Relaxed structures from a DFT study of a free-standing 1.94 nm thick (100) film of RhAl (Pm-3m); 13 atomic layers, both faces Al-terminated

They can include metastable forms, forms that only their symmetry keeps from distorting, and reference structures, such as a clean host or a free molecule. Many lattices were held, and may come from another functional.

A film (7 Al and 6 Rh atoms), relaxed in PBEsol:
13
Lattice="2.9774 0 0 0 2.9774 0 0 0 32.9" pbc="T T F"
Al 1.489 1.489 7.494
Rh 0 0 8.912
Al 1.489 1.489 10.475
Rh 0 0 11.974
Al 1.489 1.489 13.465
Rh 0 0 14.962
Al 1.489 1.489 16.45
Rh 0 0 17.938
Al 1.489 1.489 19.435
Rh 0 0 20.926
Al 1.489 1.489 22.425
Rh 0 0 23.988
Al 1.489 1.489 25.406

A film (7 Al and 6 Rh atoms), relaxed in r2SCAN:
13
Lattice="2.9774 0 0 0 2.9774 0 0 0 32.9" pbc="T T F"
Al 1.489 1.489 7.468
Rh 0 0 8.871
Al 1.489 1.489 10.455
Rh 0 0 11.957
Al 1.489 1.489 13.453
Rh 0 0 14.957
Al 1.489 1.489 16.45
Rh 0 0 17.943
Al 1.489 1.489 19.447
Rh 0 0 20.943
Al 1.489 1.489 22.445
Rh 0 0 24.029
Al 1.489 1.489 25.432

A film (7 Al and 6 Rh atoms, net moment 1.4 μB), relaxed in r2SCAN:
13
Lattice="2.9774 0 0 0 2.9774 0 0 0 32.9" pbc="T T F"
Al 1.489 1.489 7.517
Rh 0 0 8.938
Al 1.489 1.489 10.481
Rh 0 0 11.978
Al 1.489 1.489 13.467
Rh 0 0 14.963
Al 1.489 1.489 16.45
Rh 0 0 17.937
Al 1.489 1.489 19.433
Rh 0 0 20.922
Al 1.489 1.489 22.419
Rh 0 0 23.962
Al 1.489 1.489 25.383
